Relaxed structures: P-6m2 GaSe(0001) on P-3m1 Tm2O2S(0001)

7 cells of GaSe(0001) on 7 of Tm2O2S(0001), with [14-50] along [5-4-10]; the film is strained by −1.5% and −1.5% in the plane and +1.1% along its normal. The learned potential PET-MAD placed the film on the substrate, for up to three pairs of terminations. DFT then relaxed up to 6 Å on each side of the interface, with the rest of the substrate held and the rest of the film rigid, and the same atoms of each slab alone.

The interface (56 Ga, 42 O, 21 S, 56 Se and 42 Tm atoms), relaxed in r2SCAN+rVV10:
217
Lattice="-1.8527 9.627 0 -7.4109 -6.418 0 0 0 64" pbc="T T F"
O -7.411 -4.278 6.811
O -5.559 -1.069 6.811
O -1.853 -1.069 6.811
O -7.411 2.14 6.811
O -3.706 2.14 6.811
O -5.559 5.349 6.811
O -1.853 5.349 6.811
Tm -7.412 -2.139 7.433
Tm -3.707 -2.139 7.433
Tm -5.56 1.07 7.433
Tm -1.854 1.07 7.433
Tm -7.412 4.279 7.433
Tm -3.707 4.279 7.433
Tm -1.854 7.488 7.433
S -5.559 -3.208 9.332
S -7.412 0.001 9.332
S -3.707 0.001 9.332
S -0.001 0.001 9.332
S -5.559 3.21 9.332
S -1.854 3.21 9.332
S -3.707 6.419 9.332
Tm -7.413 -4.279 11.221
Tm -5.56 -1.07 11.221
Tm -1.855 -1.07 11.221
Tm -7.413 2.139 11.221
Tm -3.708 2.139 11.221
Tm -5.56 5.348 11.221
Tm -1.855 5.348 11.221
O -7.411 -2.139 11.841
O -3.705 -2.139 11.841
O -5.558 1.07 11.841
O -1.853 1.07 11.841
O -7.411 4.279 11.841
O -3.705 4.279 11.841
O -1.853 7.488 11.841
O -7.411 -4.279 13.514
O -5.558 -1.07 13.514
O -1.853 -1.07 13.514
O -7.411 2.139 13.514
O -3.705 2.139 13.514
O -5.558 5.348 13.514
O -1.853 5.348 13.514
Tm -7.411 -2.139 14.079
Tm -3.705 -2.139 14.079
Tm -5.558 1.07 14.079
Tm -1.853 1.07 14.079
Tm -7.411 4.279 14.079
Tm -3.705 4.279 14.079
Tm -1.853 7.488 14.079
S -5.558 -3.209 15.914
S -7.411 0 15.914
S -3.705 0 15.914
S 0 0 15.914
S -5.558 3.209 15.914
S -1.853 3.209 15.914
S -3.705 6.418 15.914
Tm -7.411 -4.279 17.75
Tm -5.558 -1.07 17.75
Tm -1.853 -1.07 17.75
Tm -7.411 2.139 17.75
Tm -3.705 2.139 17.75
Tm -5.558 5.348 17.75
Tm -1.853 5.348 17.75
O -7.411 -2.139 18.315
O -3.705 -2.139 18.315
O -5.558 1.07 18.315
O -1.853 1.07 18.315
O -7.411 4.279 18.315
O -3.705 4.279 18.315
O -1.853 7.488 18.315
O -7.411 -4.279 19.987
O -5.558 -1.07 19.987
O -1.852 -1.07 19.987
O -7.412 2.139 19.987
O -3.705 2.139 19.988
O -5.558 5.349 19.987
O -1.853 5.349 19.987
Tm -7.411 -2.139 20.551
Tm -3.705 -2.139 20.552
Tm -5.558 1.069 20.552
Tm -1.852 1.069 20.553
Tm -7.412 4.278 20.552
Tm -3.705 4.279 20.552
Tm -1.853 7.488 20.553
S -5.559 -3.207 22.392
S -7.413 0 22.394
S -3.704 -0.005 22.394
S -0.003 -0.001 22.399
S -5.561 3.21 22.389
S -1.849 3.208 22.391
S -3.702 6.422 22.396
Tm -7.415 -4.277 24.236
Tm -5.56 -1.074 24.227
Tm -7.416 2.147 24.237
Tm -3.708 2.133 24.215
Tm -1.844 5.35 24.235
Tm -5.555 5.351 24.222
Tm -1.853 -1.074 24.262
O -7.407 -2.143 24.823
O -3.708 -2.143 24.823
O -5.573 1.071 24.801
O -1.863 1.063 24.818
O -7.407 4.299 24.811
O -3.693 4.27 24.794
O -1.847 7.488 24.829
Se -5.272 -2.788 27.933
Se -1.827 -1.404 27.935
Se -8.183 -0.492 27.936
Se -1.293 2.268 27.945
Se -4.722 0.885 27.966
Se -7.649 3.157 27.953
Se -4.223 4.556 27.977
Ga -6.59 -4.464 29.126
Ga -6.065 -0.805 29.125
Ga -2.609 0.579 29.133
Ga -5.538 2.864 29.148
Ga -2.087 4.249 29.134
Ga -5.014 6.55 29.132
Ga -1.567 7.904 29.127
Ga -6.59 -4.468 31.559
Ga -6.064 -0.798 31.559
Ga -2.616 0.577 31.562
Ga -5.535 2.868 31.569
Ga -2.092 4.245 31.564
Ga -5.005 6.544 31.561
Ga -1.567 7.91 31.558
Se -5.268 -2.784 32.742
Se -1.827 -1.409 32.742
Se -8.179 -0.492 32.742
Se -4.739 0.883 32.742
Se -1.298 2.259 32.742
Se -7.65 3.175 32.742
Se -4.209 4.551 32.742
Se -6.591 -4.465 36.046
Se -6.062 -0.797 36.046
Se -2.621 0.578 36.046
Se -5.533 2.87 36.046
Se -2.092 4.246 36.046
Se -5.003 6.538 36.046
Se -1.563 7.913 36.046
Ga -7.385 -2.478 37.225
Ga -3.944 -1.103 37.225
Ga -0.504 0.273 37.225
Ga -6.856 1.19 37.225
Ga -3.415 2.565 37.225
Ga -6.327 4.857 37.225
Ga -2.886 6.232 37.225
Ga -7.384 -2.48 39.657
Ga -3.943 -1.105 39.657
Ga -0.502 0.27 39.657
Ga -6.855 1.187 39.657
Ga -3.414 2.562 39.657
Ga -6.325 4.855 39.657
Ga -2.885 6.23 39.657
Se -6.59 -4.466 40.84
Se -6.061 -0.799 40.84
Se -2.62 0.576 40.84
Se -5.532 2.869 40.84
Se -2.091 4.244 40.84
Se -5.002 6.536 40.84
Se -1.562 7.911 40.84
Se -5.27 -2.782 44.14
Se -1.829 -1.407 44.14
Se -8.182 -0.49 44.14
Se -4.741 0.885 44.14
Se -1.3 2.26 44.14
Se -7.652 3.177 44.14
Se -4.212 4.552 44.14
Ga -6.593 -4.463 45.321
Ga -6.064 -0.796 45.321
Ga -2.623 0.579 45.321
Ga -5.535 2.872 45.321
Ga -2.094 4.247 45.321
Ga -5.005 6.539 45.321
Ga -1.564 7.914 45.321
Ga -6.591 -4.466 47.754
Ga -6.062 -0.798 47.754
Ga -2.621 0.577 47.754
Ga -5.532 2.869 47.754
Ga -2.092 4.245 47.754
Ga -5.003 6.537 47.754
Ga -1.562 7.912 47.754
Se -5.268 -2.784 48.938
Se -1.827 -1.409 48.938
Se -8.179 -0.492 48.938
Se -4.739 0.883 48.938
Se -1.298 2.259 48.938
Se -7.65 3.175 48.938
Se -4.209 4.551 48.938
Se -6.591 -4.465 52.242
Se -6.062 -0.797 52.242
Se -2.621 0.578 52.242
Se -5.533 2.87 52.242
Se -2.092 4.246 52.242
Se -5.003 6.538 52.242
Se -1.563 7.913 52.242
Ga -7.384 -2.478 53.422
Ga -3.943 -1.103 53.422
Ga -0.503 0.272 53.422
Ga -6.855 1.189 53.422
Ga -3.414 2.565 53.422
Ga -6.325 4.857 53.422
Ga -2.885 6.232 53.422
Ga -7.385 -2.48 55.86
Ga -3.944 -1.105 55.86
Ga -0.504 0.27 55.86
Ga -6.856 1.187 55.86
Ga -3.415 2.562 55.86
Ga -6.327 4.855 55.86
Ga -2.886 6.23 55.86
Se -6.59 -4.466 57.045
Se -6.061 -0.798 57.045
Se -2.62 0.577 57.045
Se -5.532 2.869 57.045
Se -2.091 4.244 57.045
Se -5.002 6.537 57.045
Se -1.562 7.912 57.045

The strained slab of P-6m2 GaSe(0001) alone (56 Ga and 56 Se atoms), relaxed in r2SCAN+rVV10:
112
Lattice="-1.8527 9.627 0 -7.4109 -6.418 0 0 0 43.2" pbc="T T F"
Se -5.269 -2.787 7.048
Se -1.828 -1.411 7.047
Se -8.18 -0.496 7.048
Se -4.738 0.881 7.048
Se -1.297 2.256 7.047
Se -7.65 3.172 7.048
Se -4.21 4.548 7.047
Ga -6.593 -4.469 8.232
Ga -6.063 -0.801 8.232
Ga -2.622 0.575 8.232
Ga -5.534 2.867 8.232
Ga -2.094 4.241 8.232
Ga -5.005 6.534 8.232
Ga -1.564 7.909 8.232
Ga -6.592 -4.467 10.669
Ga -6.062 -0.8 10.669
Ga -2.621 0.575 10.669
Ga -5.533 2.868 10.669
Ga -2.092 4.243 10.669
Ga -5.003 6.535 10.668
Ga -1.563 7.91 10.669
Se -5.269 -2.786 11.85
Se -1.828 -1.411 11.85
Se -8.18 -0.494 11.85
Se -4.739 0.882 11.85
Se -1.299 2.257 11.85
Se -7.651 3.174 11.85
Se -4.21 4.549 11.85
Se -6.592 -4.466 15.154
Se -6.063 -0.799 15.154
Se -2.622 0.577 15.154
Se -5.533 2.869 15.154
Se -2.093 4.244 15.154
Se -5.004 6.536 15.154
Se -1.563 7.912 15.154
Ga -7.386 -2.48 16.333
Ga -3.945 -1.104 16.333
Ga -0.504 0.271 16.333
Ga -6.857 1.188 16.333
Ga -3.416 2.563 16.333
Ga -6.327 4.855 16.333
Ga -2.886 6.231 16.333
Ga -7.385 -2.482 18.765
Ga -3.944 -1.106 18.765
Ga -0.503 0.269 18.765
Ga -6.855 1.186 18.765
Ga -3.415 2.561 18.765
Ga -6.326 4.853 18.765
Ga -2.885 6.228 18.765
Se -6.591 -4.468 19.948
Se -6.062 -0.8 19.948
Se -2.621 0.575 19.948
Se -5.532 2.867 19.948
Se -2.092 4.242 19.948
Se -5.003 6.534 19.948
Se -1.562 7.91 19.948
Se -5.271 -2.784 23.248
Se -1.83 -1.409 23.248
Se -8.182 -0.492 23.248
Se -4.742 0.883 23.248
Se -1.301 2.259 23.248
Se -7.653 3.175 23.248
Se -4.212 4.551 23.248
Ga -6.594 -4.465 24.429
Ga -6.065 -0.797 24.429
Ga -2.624 0.578 24.429
Ga -5.535 2.87 24.429
Ga -2.095 4.245 24.429
Ga -5.006 6.537 24.429
Ga -1.565 7.913 24.429
Ga -6.592 -4.467 26.862
Ga -6.062 -0.8 26.862
Ga -2.622 0.576 26.862
Ga -5.533 2.868 26.862
Ga -2.092 4.243 26.862
Ga -5.004 6.535 26.862
Ga -1.563 7.91 26.862
Se -5.269 -2.786 28.046
Se -1.828 -1.411 28.046
Se -8.18 -0.494 28.046
Se -4.739 0.882 28.046
Se -1.299 2.257 28.046
Se -7.651 3.174 28.046
Se -4.21 4.549 28.046
Se -6.592 -4.466 31.35
Se -6.063 -0.799 31.35
Se -2.622 0.577 31.35
Se -5.533 2.869 31.35
Se -2.093 4.244 31.35
Se -5.004 6.536 31.35
Se -1.563 7.912 31.35
Ga -7.385 -2.48 32.53
Ga -3.944 -1.104 32.53
Ga -0.503 0.271 32.53
Ga -6.856 1.188 32.53
Ga -3.415 2.563 32.53
Ga -6.326 4.855 32.53
Ga -2.885 6.23 32.53
Ga -7.386 -2.482 34.968
Ga -3.945 -1.106 34.968
Ga -0.504 0.269 34.968
Ga -6.857 1.186 34.968
Ga -3.416 2.561 34.968
Ga -6.327 4.853 34.968
Ga -2.886 6.228 34.968
Se -6.591 -4.467 36.153
Se -6.062 -0.8 36.153
Se -2.621 0.575 36.153
Se -5.532 2.868 36.153
Se -2.092 4.243 36.153
Se -5.003 6.535 36.153
Se -1.562 7.91 36.153

The interface (56 Ga, 42 O, 21 S, 56 Se and 42 Tm atoms), relaxed in r2SCAN+rVV10:
217
Lattice="-1.8527 9.627 0 -7.4109 -6.418 0 0 0 64" pbc="T T F"
O -7.411 -4.278 6.816
O -5.559 -1.069 6.816
O -1.853 -1.069 6.816
O -7.411 2.14 6.816
O -3.706 2.14 6.816
O -5.559 5.349 6.816
O -1.853 5.349 6.816
Tm -7.412 -2.139 7.438
Tm -3.707 -2.139 7.438
Tm -5.56 1.07 7.438
Tm -1.854 1.07 7.438
Tm -7.412 4.279 7.438
Tm -3.707 4.279 7.438
Tm -1.854 7.488 7.438
S -5.559 -3.208 9.337
S -7.412 0.001 9.337
S -3.707 0.001 9.337
S -0.001 0.001 9.337
S -5.559 3.21 9.337
S -1.854 3.21 9.337
S -3.707 6.419 9.337
Tm -7.413 -4.279 11.226
Tm -5.56 -1.07 11.226
Tm -1.855 -1.07 11.226
Tm -7.413 2.139 11.226
Tm -3.708 2.139 11.226
Tm -5.56 5.348 11.226
Tm -1.855 5.348 11.226
O -7.411 -2.139 11.846
O -3.705 -2.139 11.846
O -5.558 1.07 11.846
O -1.853 1.07 11.846
O -7.411 4.279 11.846
O -3.705 4.279 11.846
O -1.853 7.488 11.846
O -7.411 -4.279 13.519
O -5.558 -1.07 13.519
O -1.853 -1.07 13.519
O -7.411 2.139 13.519
O -3.705 2.139 13.519
O -5.558 5.348 13.519
O -1.853 5.348 13.519
Tm -7.411 -2.139 14.084
Tm -3.705 -2.139 14.084
Tm -5.558 1.07 14.084
Tm -1.853 1.07 14.084
Tm -7.411 4.279 14.084
Tm -3.705 4.279 14.084
Tm -1.853 7.488 14.084
S -5.558 -3.209 15.919
S -7.411 0 15.919
S -3.705 0 15.919
S 0 0 15.919
S -5.558 3.209 15.919
S -1.853 3.209 15.919
S -3.705 6.418 15.919
Tm -7.411 -4.279 17.755
Tm -5.558 -1.07 17.755
Tm -1.853 -1.07 17.755
Tm -7.411 2.139 17.755
Tm -3.705 2.139 17.755
Tm -5.558 5.348 17.755
Tm -1.853 5.348 17.755
O -7.411 -2.139 18.32
O -3.705 -2.139 18.32
O -5.558 1.07 18.32
O -1.853 1.07 18.32
O -7.411 4.279 18.32
O -3.705 4.279 18.32
O -1.853 7.488 18.32
O -7.411 -4.278 19.993
O -5.558 -1.069 19.992
O -1.853 -1.07 19.992
O -7.411 2.139 19.993
O -3.705 2.139 19.992
O -5.558 5.349 19.992
O -1.853 5.348 19.992
Tm -7.41 -2.139 20.556
Tm -3.706 -2.139 20.558
Tm -5.557 1.069 20.558
Tm -1.854 1.069 20.557
Tm -7.411 4.279 20.557
Tm -3.705 4.279 20.556
Tm -1.853 7.488 20.556
S -5.555 -3.204 22.399
S -7.41 -0.004 22.398
S -3.707 -0.001 22.405
S -0.005 0.001 22.395
S -5.554 3.207 22.395
S -1.854 3.21 22.397
S -3.706 6.419 22.399
Tm -7.411 -4.274 24.224
Tm -7.414 2.134 24.218
Tm -3.71 2.14 24.245
Tm -5.549 5.35 24.233
Tm -1.853 5.347 24.231
Tm -5.557 -1.075 24.261
Tm -1.856 -1.062 24.251
O -7.412 -2.139 24.825
O -3.696 -2.143 24.832
O -5.572 1.061 24.821
O -1.851 1.089 24.821
O -7.402 4.275 24.791
O -3.699 4.272 24.824
O -1.864 7.49 24.812
Se -5.347 -1.593 27.938
Se -1.9 -0.239 27.949
Se -1.377 3.439 27.94
Se -4.292 5.746 27.941
Se -8.237 0.695 27.959
Se -4.806 2.08 27.951
Se -7.734 4.363 27.99
Ga -6.677 -3.265 29.139
Ga -3.231 -1.905 29.13
Ga -6.128 0.389 29.135
Ga -2.693 1.763 29.131
Ga -9.054 2.67 29.149
Ga -5.598 4.063 29.142
Ga -2.169 5.428 29.125
Ga -6.668 -3.273 31.569
Ga -3.23 -1.903 31.564
Ga -6.133 0.39 31.567
Ga -2.695 1.762 31.565
Ga -9.051 2.678 31.574
Ga -5.606 4.057 31.571
Ga -2.169 5.432 31.564
Se -5.343 -1.597 32.747
Se -1.902 -0.222 32.747
Se -8.255 0.695 32.747
Se -4.814 2.07 32.747
Se -1.373 3.446 32.747
Se -7.725 4.362 32.747
Se -4.284 5.738 32.747
Se -4.552 -3.581 36.048
Se -7.464 -1.289 36.048
Se -4.023 0.087 36.048
Se -0.582 1.462 36.048
Se -6.934 2.379 36.048
Se -3.494 3.754 36.048
Se -2.964 7.422 36.048
Ga -5.346 -1.594 37.228
Ga -1.905 -0.219 37.228
Ga -8.257 0.698 37.228
Ga -4.817 2.073 37.228
Ga -1.376 3.449 37.228
Ga -7.728 4.365 37.228
Ga -4.287 5.741 37.228
Ga -5.344 -1.596 39.661
Ga -1.903 -0.221 39.661
Ga -8.255 0.696 39.661
Ga -4.814 2.071 39.661
Ga -1.374 3.446 39.661
Ga -7.726 4.363 39.661
Ga -4.285 5.738 39.661
Se -4.55 -3.582 40.845
Se -7.462 -1.29 40.845
Se -4.021 0.085 40.845
Se -0.58 1.46 40.845
Se -6.932 2.377 40.845
Se -3.491 3.752 40.845
Se -2.962 7.42 40.845
Se -5.344 -1.595 44.149
Se -1.903 -0.22 44.149
Se -8.256 0.697 44.149
Se -4.815 2.072 44.149
Se -1.374 3.447 44.149
Se -7.726 4.364 44.149
Se -4.285 5.739 44.149
Ga -6.667 -3.276 45.328
Ga -3.227 -1.901 45.328
Ga -6.138 0.391 45.328
Ga -2.697 1.766 45.328
Ga -9.049 2.683 45.328
Ga -5.608 4.059 45.328
Ga -2.168 5.434 45.328
Ga -6.666 -3.279 47.76
Ga -3.225 -1.903 47.76
Ga -6.137 0.389 47.76
Ga -2.696 1.764 47.76
Ga -9.048 2.681 47.76
Ga -5.607 4.056 47.76
Ga -2.167 5.432 47.76
Se -5.343 -1.597 48.943
Se -1.902 -0.222 48.943
Se -8.255 0.695 48.943
Se -4.814 2.07 48.943
Se -1.373 3.446 48.943
Se -7.725 4.362 48.943
Se -4.284 5.738 48.943
Se -4.552 -3.581 52.244
Se -7.464 -1.289 52.244
Se -4.023 0.087 52.244
Se -0.582 1.462 52.244
Se -6.934 2.379 52.244
Se -3.494 3.754 52.244
Se -2.964 7.422 52.244
Ga -5.345 -1.595 53.424
Ga -1.905 -0.219 53.424
Ga -8.257 0.698 53.424
Ga -4.816 2.073 53.424
Ga -1.375 3.448 53.424
Ga -7.727 4.365 53.424
Ga -4.287 5.74 53.424
Ga -5.347 -1.596 55.862
Ga -1.906 -0.221 55.862
Ga -8.258 0.696 55.862
Ga -4.818 2.072 55.862
Ga -1.377 3.447 55.862
Ga -7.729 4.364 55.862
Ga -4.288 5.739 55.862
Se -4.552 -3.581 57.046
Se -7.464 -1.289 57.046
Se -4.023 0.086 57.046
Se -0.582 1.461 57.046
Se -6.934 2.378 57.046
Se -3.494 3.753 57.046
Se -2.964 7.421 57.046

The strained slab of P-6m2 GaSe(0001) alone (56 Ga and 56 Se atoms), relaxed in r2SCAN+rVV10:
112
Lattice="-1.8527 9.627 0 -7.4109 -6.418 0 0 0 43.2" pbc="T T F"
Se -5.341 -1.601 7.049
Se -1.901 -0.227 7.049
Se -8.253 0.691 7.049
Se -4.812 2.066 7.049
Se -1.372 3.441 7.049
Se -7.724 4.358 7.05
Se -4.281 5.733 7.05
Ga -6.665 -3.283 8.233
Ga -3.225 -1.909 8.233
Ga -6.136 0.385 8.233
Ga -2.696 1.759 8.234
Ga -9.049 2.676 8.234
Ga -5.607 4.052 8.234
Ga -2.166 5.426 8.234
Ga -6.665 -3.281 10.671
Ga -3.224 -1.906 10.671
Ga -6.136 0.386 10.671
Ga -2.696 1.761 10.671
Ga -9.048 2.678 10.671
Ga -5.607 4.054 10.671
Ga -2.166 5.429 10.671
Se -5.343 -1.6 11.852
Se -1.902 -0.225 11.852
Se -8.255 0.692 11.852
Se -4.814 2.068 11.852
Se -1.373 3.443 11.852
Se -7.725 4.36 11.852
Se -4.285 5.735 11.852
Se -4.553 -3.583 15.152
Se -7.464 -1.291 15.152
Se -4.023 0.084 15.152
Se -0.582 1.459 15.152
Se -6.934 2.376 15.152
Se -3.494 3.751 15.152
Se -2.964 7.419 15.152
Ga -5.346 -1.597 16.332
Ga -1.905 -0.222 16.332
Ga -8.258 0.695 16.332
Ga -4.817 2.071 16.332
Ga -1.376 3.446 16.332
Ga -7.728 4.363 16.332
Ga -4.287 5.738 16.332
Ga -5.344 -1.599 18.766
Ga -1.903 -0.224 18.766
Ga -8.255 0.693 18.766
Ga -4.814 2.068 18.766
Ga -1.374 3.444 18.766
Ga -7.726 4.36 18.766
Ga -4.285 5.736 18.766
Se -4.55 -3.585 19.95
Se -7.462 -1.293 19.95
Se -4.021 0.082 19.95
Se -0.58 1.458 19.95
Se -6.932 2.374 19.95
Se -3.491 3.75 19.95
Se -2.962 7.417 19.95
Se -5.344 -1.598 23.253
Se -1.903 -0.223 23.253
Se -8.256 0.694 23.253
Se -4.815 2.069 23.253
Se -1.374 3.445 23.253
Se -7.726 4.362 23.253
Se -4.286 5.737 23.253
Ga -6.667 -3.279 24.433
Ga -3.227 -1.904 24.433
Ga -6.138 0.389 24.433
Ga -2.697 1.764 24.433
Ga -9.049 2.681 24.433
Ga -5.609 4.056 24.433
Ga -2.168 5.431 24.433
Ga -6.666 -3.281 26.865
Ga -3.225 -1.906 26.865
Ga -6.137 0.386 26.865
Ga -2.696 1.762 26.865
Ga -9.048 2.678 26.865
Ga -5.607 4.054 26.865
Ga -2.167 5.429 26.865
Se -5.343 -1.6 28.048
Se -1.902 -0.225 28.048
Se -8.255 0.692 28.048
Se -4.814 2.068 28.048
Se -1.373 3.443 28.048
Se -7.725 4.36 28.048
Se -4.285 5.735 28.048
Se -4.553 -3.583 31.348
Se -7.464 -1.291 31.348
Se -4.023 0.084 31.348
Se -0.582 1.459 31.348
Se -6.934 2.376 31.348
Se -3.494 3.751 31.348
Se -2.964 7.419 31.348
Ga -5.345 -1.597 32.529
Ga -1.905 -0.222 32.529
Ga -8.257 0.695 32.529
Ga -4.816 2.07 32.529
Ga -1.375 3.446 32.529
Ga -7.727 4.362 32.529
Ga -4.287 5.738 32.529
Ga -5.347 -1.599 34.966
Ga -1.906 -0.223 34.966
Ga -8.259 0.694 34.966
Ga -4.818 2.069 34.966
Ga -1.377 3.444 34.966
Ga -7.729 4.361 34.966
Ga -4.288 5.736 34.966
Se -4.552 -3.584 36.151
Se -7.464 -1.292 36.151
Se -4.023 0.083 36.151
Se -0.582 1.459 36.151
Se -6.934 2.375 36.151
Se -3.494 3.751 36.151
Se -2.964 7.418 36.151
